Relaxed point defects in SnAg2HgTe2S2 (P1)

Each is one defect in a periodic cell, named by the atoms that it adds and removes. Nearby atoms may have rearranged, and its site needn't be the most stable one. Unless it was free, the lattice is the bulk crystal's, which may come from another functional.

Sn in place of one S atom (Ag12Hg6S11Sn7Te12, charge -1, atomic moments summing to 0.6 μB), loosely relaxed in r2SCAN+rVV10:
48
Lattice="-7.4276 -6.7118 -5.5487 0.1966 10.0917 -5.5475 4.9079 -2.2959 -10.9941" pbc="T T T"
S -1.461 2.027 -20.481
Hg 0.523 2.983 -19.245
Hg -2.391 -2.205 -17.858
Te -3.366 0.277 -17.092
Ag 1.154 -0.262 -16.766
Ag 3.848 5.143 -16.207
Te 0.076 2.197 -16.001
Te -2.279 -3.957 -15.739
Ag -2.174 1.349 -14.686
S 1.074 -1.647 -14.551
S -3.523 3.511 -14.482
S 3.801 3.47 -14.346
Sn 1.438 3.049 -13.795
Sn -1.032 -2.549 -13.696
S -2.333 -0.561 -13.121
S 0.267 5.07 -13.058
Hg -4.831 -1.136 -12.607
Hg 2.623 -1.154 -12.492
Hg -2.264 4.463 -12.413
Te -0.899 -4.564 -11.818
Te -5.929 1.285 -11.736
Te 1.497 1.298 -11.647
Ag -1.079 0.376 -11.163
Ag 1.522 5.986 -11.078
Ag -3.48 -5.091 -11.033
Te -4.857 -2.766 -10.315
Te 2.093 -2.694 -10.204
Te -2.17 2.779 -10.241
Ag -4.742 2.321 -9.384
Ag -0.548 -3.393 -9.329
Ag 2.618 2.176 -9.248
S 1.56 4.436 -9.076
S -1.236 -0.993 -8.982
Sn -0.824 4.449 -8.387
Sn -6.033 -7.05 -8.343
Sn -3.543 -1.397 -8.305
Sn 3.633 -1.502 -8.241
S -4.786 0.582 -7.596
Sn -2.267 6.806 -7.582
S 2.624 0.545 -7.405
Hg 0.03 0.176 -6.994
Te -1.07 2.595 -6.254
Te -3.467 -3.098 -6.098
Ag -6.051 -4.006 -5.782
Te 0.053 -1.666 -4.831
Ag -2.542 -1.392 -4.011
Ag -0.022 3.563 -3.858
S 0.155 1.674 -2.189

Sn in place of one Te atom (Ag12Hg6S12Sn7Te11, charge -2), loosely relaxed in r2SCAN+rVV10:
48
Lattice="-7.4276 -6.7118 -5.5487 0.1966 10.0917 -5.5475 4.9079 -2.2959 -10.9941" pbc="T T T"
S -0.884 2.267 -20.193
Hg -0.156 3.906 -18.456
Hg -2.55 -2.054 -17.86
Te -3.393 0.493 -17.424
Te 0.146 1.908 -15.989
Te -2.345 -3.893 -15.822
Ag -2.34 1.372 -14.927
S 1.171 -2.003 -14.727
S -3.592 3.522 -14.476
S 3.801 3.506 -14.445
Sn 1.502 2.916 -13.846
Sn -1.014 -2.588 -13.731
S -2.304 -0.49 -13.276
S 0.254 4.846 -12.958
Hg 2.434 -1.289 -12.586
Hg -4.748 -0.951 -12.539
Hg -2.364 4.477 -12.4
Te -6.06 1.372 -11.653
Te 1.603 1.235 -11.63
Sn -0.961 -4.116 -11.353
Ag -0.972 0.212 -11.278
Ag 1.569 6.167 -11.227
Ag -3.542 -5.102 -11.011
Te 1.734 -3.215 -10.667
Te -4.837 -2.713 -10.327
Te -2.156 2.662 -10.343
Ag -4.711 2.339 -9.323
Ag 2.533 2.485 -9.177
S 1.428 4.712 -9.058
S -1.136 -0.862 -8.89
Sn 3.807 -1.419 -8.836
Ag -0.254 -3.133 -8.599
Sn -0.876 4.209 -8.429
Sn -6.099 -7.053 -8.32
Sn -3.461 -1.371 -8.323
S -2.204 6.106 -7.813
S -4.813 0.522 -7.65
S 2.857 0.648 -7.539
Hg 0.426 0.302 -6.877
Te -3.503 -3.106 -6.154
Te -0.997 2.602 -6.168
Ag -3.641 1.797 -5.826
Ag -6.099 -4.036 -5.708
Ag -1.208 7.053 -5.698
Te -0.023 -1.602 -4.831
Ag -2.578 -1.929 -3.681
Ag 0.057 3.597 -3.677
S 0.067 1.644 -2.105

Sn in place of one Te atom (Ag12Hg6S12Sn7Te11, charge -1, atomic moments summing to 0.7 μB), loosely relaxed in r2SCAN+rVV10:
48
Lattice="-7.4276 -6.7118 -5.5487 0.1966 10.0917 -5.5475 4.9079 -2.2959 -10.9941" pbc="T T T"
S -1.049 2.449 -20.085
Hg 0.051 3.691 -18.152
Hg -2.464 -2.07 -17.901
Te -3.365 0.443 -17.32
Te 0.133 1.793 -15.916
Te -2.37 -3.897 -15.837
Ag -2.367 1.407 -14.818
S 1.186 -1.978 -14.739
S 3.827 3.502 -14.46
S -3.591 3.561 -14.499
Sn -0.997 -2.593 -13.781
Sn 1.53 2.942 -13.841
S -2.31 -0.531 -13.263
S 0.258 4.877 -13.008
Hg 2.438 -1.246 -12.593
Hg -4.778 -0.96 -12.555
Hg -2.352 4.503 -12.412
Te 1.559 1.249 -11.634
Te -5.991 1.411 -11.646
Sn -0.924 -4.096 -11.355
Ag -1.025 0.241 -11.266
Ag 1.571 6.131 -11.24
Ag -3.516 -5.111 -11.072
Te 1.821 -3.27 -10.742
Te -4.815 -2.746 -10.365
Te -2.246 2.68 -10.348
Ag -4.82 2.57 -9.288
Ag 2.515 2.461 -9.209
S 1.414 4.695 -9.068
S -1.141 -0.855 -8.902
Ag -0.204 -3.115 -8.699
Sn 3.72 -1.461 -8.666
Sn -0.889 4.181 -8.452
Sn -3.471 -1.369 -8.353
Sn -6.095 -7.056 -8.341
S -4.812 0.569 -7.756
S -2.181 6.125 -7.838
S 2.778 0.643 -7.54
Hg 0.332 0.282 -6.85
Te -3.525 -3.089 -6.17
Te -1.004 2.623 -6.157
Ag -3.613 1.727 -5.896
Ag -6.117 -4.02 -5.724
Ag -1.084 6.984 -5.74
Te -0.018 -1.639 -4.828
Ag -2.593 -1.91 -3.725
Ag 0.09 3.588 -3.668
S 0.069 1.636 -2.109

Sn in place of one Ag atom (Ag11Hg6S12Sn7Te12, charge +3), loosely relaxed in r2SCAN+rVV10:
48
Lattice="-7.4276 -6.7118 -5.5487 0.1966 10.0917 -5.5475 4.9079 -2.2959 -10.9941" pbc="T T T"
S -1.154 2.402 -20.052
Hg -2.48 -2.119 -18.011
Hg -0.165 3.426 -17.933
Te -3.477 0.322 -17.144
Te -2.504 -3.95 -15.908
Te 0.146 1.626 -15.866
Ag -2.386 1.443 -14.765
S -3.579 3.621 -14.579
S 3.783 3.617 -14.566
S 1.357 -2.219 -14.452
Sn -1.128 -2.656 -13.916
Sn 1.52 3.027 -13.923
Sn -3.661 -8.169 -13.847
S -2.228 -0.574 -13.274
S 0.237 5.015 -13.25
Hg -2.057 4.156 -12.561
Hg -4.687 -1.062 -12.533
Hg 2.743 -0.934 -12.21
Te -5.841 1.346 -11.652
Te 1.394 1.405 -11.68
Te -1.073 -4.152 -11.603
Ag 1.455 5.916 -11.272
Ag -3.642 -5.145 -11.237
Ag -1.169 0.424 -11.235
Te 2.447 -2.854 -10.273
Te -4.849 -2.757 -10.307
Te -2.434 2.772 -10.237
Ag 2.393 2.449 -9.235
Ag -5.014 2.455 -9.166
Ag -0.069 -3.065 -9.149
S -1.212 -0.889 -9.017
S 1.37 4.718 -9.028
Sn -3.534 -1.289 -8.386
Sn -0.912 4.201 -8.426
Sn -6.001 -6.976 -8.206
S -2.29 6.285 -7.801
S 2.553 0.563 -7.615
S -4.793 0.599 -7.541
Hg 0 0.332 -7.142
Te -3.527 -3.276 -6.315
Te -0.993 2.678 -6.103
Ag -1.021 7.203 -5.81
Ag -6.123 -4.009 -5.65
Ag -3.487 1.526 -5.609
Te 0.19 -1.59 -4.871
Sn -2.419 -2.059 -4.028
Ag 0.052 3.741 -3.679
S 0.184 1.768 -2.16

Sn in place of one Ag atom (Ag11Hg6S12Sn7Te12, charge +1), relaxed in r2SCAN+rVV10:
48
Lattice="-7.4276 -6.7118 -5.5487 0.1966 10.0917 -5.5475 4.9079 -2.2959 -10.9941" pbc="T T T"
S -1.117 2.454 -20.113
Hg 0.123 3.433 -18.066
Hg -2.508 -2.215 -17.985
Te -3.435 0.279 -17.187
Te 0.074 1.742 -15.889
Te -2.336 -3.93 -15.825
Ag -2.452 1.453 -14.757
S 1.115 -1.566 -14.598
S 3.785 3.545 -14.558
S -3.604 3.665 -14.612
Sn -3.59 -8.208 -13.898
Sn -1.093 -2.361 -13.916
Sn 1.491 3.036 -13.905
S -2.426 -0.478 -13.181
S 0.236 5.033 -13.201
Hg -4.929 -1.058 -12.461
Hg -2.191 4.372 -12.537
Hg 2.481 -0.972 -12.387
Te -0.962 -4.131 -11.767
Te -5.857 1.438 -11.666
Te 1.447 1.475 -11.615
Ag -3.522 -5.102 -11.322
Ag -1.112 0.456 -11.263
Ag 1.455 5.944 -11.208
Te -4.844 -2.813 -10.298
Te 2.437 -2.838 -10.331
Te -2.399 2.759 -10.302
Ag -0.106 -3.145 -9.222
Ag -4.943 2.523 -9.176
S -1.198 -0.919 -9.062
Ag 2.593 2.396 -9.144
S 1.412 4.603 -9.018
Sn -3.495 -1.366 -8.371
Sn -0.84 3.961 -8.363
Sn -6.056 -6.982 -8.316
S -4.846 0.538 -7.688
S 2.586 0.465 -7.594
S -2.125 5.885 -7.634
Hg 0.083 -0.052 -7.004
Te -3.394 -3.115 -6.166
Te -0.86 2.395 -6.095
Ag -3.521 1.763 -5.993
Ag -5.986 -3.995 -5.777
Ag -1.016 7.182 -5.793
Te -0.021 -1.735 -4.72
Ag 0.029 3.646 -3.666
Sn -2.753 -1.875 -3.473
S 0.102 1.706 -2.101

Sn in place of one Ag atom (Ag11Hg6S12Sn7Te12, charge +2, atomic moments summing to 0.7 μB), relaxed in r2SCAN+rVV10:
48
Lattice="-7.4276 -6.7118 -5.5487 0.1966 10.0917 -5.5475 4.9079 -2.2959 -10.9941" pbc="T T T"
S -1.13 2.429 -20.079
Hg -2.461 -2.167 -18.003
Hg -0.014 3.435 -17.996
Te -3.451 0.294 -17.17
Te -2.417 -3.945 -15.871
Te 0.111 1.674 -15.869
Ag -2.428 1.446 -14.774
S -3.575 3.649 -14.579
S 3.788 3.576 -14.554
S 1.189 -1.847 -14.497
Sn -3.618 -8.187 -13.873
Sn -1.133 -2.515 -13.899
Sn 1.508 3.029 -13.91
S -2.357 -0.526 -13.231
S 0.243 5.027 -13.235
Hg -4.832 -1.048 -12.497
Hg -2.122 4.309 -12.53
Hg 2.63 -0.942 -12.284
Te -1.03 -4.148 -11.665
Te -5.88 1.401 -11.671
Te 1.392 1.434 -11.648
Ag -3.59 -5.14 -11.269
Ag -1.169 0.429 -11.252
Ag 1.471 5.89 -11.244
Te -4.843 -2.786 -10.311
Te 2.452 -2.849 -10.3
Te -2.423 2.762 -10.284
Ag -0.073 -3.09 -9.184
Ag 2.485 2.433 -9.223
Ag -4.983 2.491 -9.2
S -1.203 -0.897 -9.044
S 1.366 4.656 -9.015
Sn -3.509 -1.333 -8.383
Sn -0.899 4.066 -8.387
Sn -6.018 -6.971 -8.271
S -2.234 6.038 -7.699
S 2.587 0.528 -7.624
S -4.812 0.576 -7.639
Hg 0.066 0.145 -7.075
Te -3.447 -3.165 -6.214
Te -0.947 2.519 -6.095
Ag -3.537 1.614 -5.772
Ag -1.039 7.169 -5.8
Ag -6.04 -4.004 -5.703
Te 0.158 -1.671 -4.833
Sn -2.51 -1.93 -3.734
Ag 0.043 3.69 -3.695
S 0.151 1.744 -2.135

Sn in place of one Hg atom (Ag12Hg5S12Sn7Te12, charge +2), loosely relaxed in r2SCAN+rVV10:
48
Lattice="-7.4276 -6.7118 -5.5487 0.1966 10.0917 -5.5475 4.9079 -2.2959 -10.9941" pbc="T T T"
S -1.051 2.484 -19.968
Hg -2.337 -2.216 -18.063
Sn 0.23 3.435 -18.056
Te -3.404 0.221 -17.187
Te -2.492 -3.943 -15.855
Te 0.112 1.712 -15.874
Ag -2.464 1.326 -14.749
S 3.814 3.531 -14.574
S -3.534 3.561 -14.559
S 1.247 -1.998 -14.529
Sn -1.057 -2.532 -13.977
Sn -3.662 -8.156 -13.795
Sn 1.54 3.107 -13.836
S -2.295 -0.595 -13.176
S 0.227 5.049 -13.195
Hg -4.829 -1.01 -12.48
Hg 2.562 -1.016 -12.477
Hg -2.299 4.593 -12.519
Te -1.055 -4.241 -11.677
Te -5.922 1.418 -11.685
Te 1.472 1.409 -11.662
Ag -3.651 -5.209 -11.209
Ag -1.086 0.428 -11.23
Ag 1.428 6.027 -11.222
Te -4.829 -2.797 -10.358
Te -2.348 2.802 -10.38
Te 2.491 -2.773 -10.308
Ag -4.871 2.535 -9.291
Ag -0.035 -3.101 -9.187
Ag 2.391 2.523 -9.173
S -1.195 -0.915 -9.042
S 1.276 4.739 -8.99
Sn -6.037 -7.012 -8.363
Sn -3.495 -1.413 -8.38
Sn -0.973 4.079 -8.37
S -4.762 0.577 -7.725
S -2.323 6.165 -7.715
S 2.544 0.562 -7.625
Hg 0.009 0.025 -6.945
Te -3.484 -3.046 -6.143
Te -0.967 2.51 -6.114
Ag -3.544 1.565 -5.778
Ag -1.071 7.192 -5.756
Ag -6.055 -3.973 -5.716
Te 0.002 -1.693 -4.755
Ag -2.554 -1.918 -3.703
Ag 0.065 3.617 -3.694
S 0.17 1.699 -2.104

Sn in place of one Hg atom (Ag12Hg5S12Sn7Te12, charge +1, atomic moments summing to 0.7 μB), relaxed in r2SCAN+rVV10:
48
Lattice="-7.4276 -6.7118 -5.5487 0.1966 10.0917 -5.5475 4.9079 -2.2959 -10.9941" pbc="T T T"
S -1.254 2.411 -20.122
Sn 0.352 3.412 -18.283
Hg -2.359 -2.196 -18.008
Te -3.406 0.258 -17.196
Te 0.07 1.798 -15.879
Te -2.43 -3.943 -15.835
Ag -2.47 1.357 -14.734
S -3.552 3.589 -14.56
S 1.237 -2.016 -14.545
S 3.812 3.524 -14.511
Sn -3.752 -8.215 -13.872
Sn -1.05 -2.543 -13.901
Sn 1.51 3.081 -13.847
S -2.287 -0.573 -13.169
S 0.225 5.039 -13.163
Hg 2.522 -1.051 -12.478
Hg -4.81 -1.022 -12.471
Hg -2.295 4.565 -12.504
Te -1.076 -4.287 -11.673
Te -5.806 1.445 -11.671
Te 1.471 1.394 -11.656
Ag -3.658 -5.249 -11.257
Ag -1.105 0.471 -11.213
Ag 1.461 6.015 -11.214
Te -4.827 -2.816 -10.347
Te 2.356 -2.839 -10.338
Te -2.341 2.849 -10.306
Ag -0.167 -3.125 -9.173
Ag 2.462 2.444 -9.191
Ag -4.872 2.572 -9.208
S -1.233 -0.898 -9.028
S 1.412 4.691 -9.012
Sn -6.046 -7.017 -8.364
Sn -3.523 -1.406 -8.359
Sn -0.863 4.148 -8.375
S -4.776 0.585 -7.689
S -1.997 6.249 -7.678
S 2.494 0.509 -7.636
Hg -0.03 0.06 -6.931
Te -3.516 -3.07 -6.142
Te -0.995 2.543 -6.126
Ag -6.088 -4.007 -5.764
Ag -3.609 1.674 -5.739
Ag -0.943 7.241 -5.633
Te 0.022 -1.693 -4.781
Ag -2.543 -1.924 -3.727
Ag 0.059 3.62 -3.714
S 0.118 1.676 -2.147
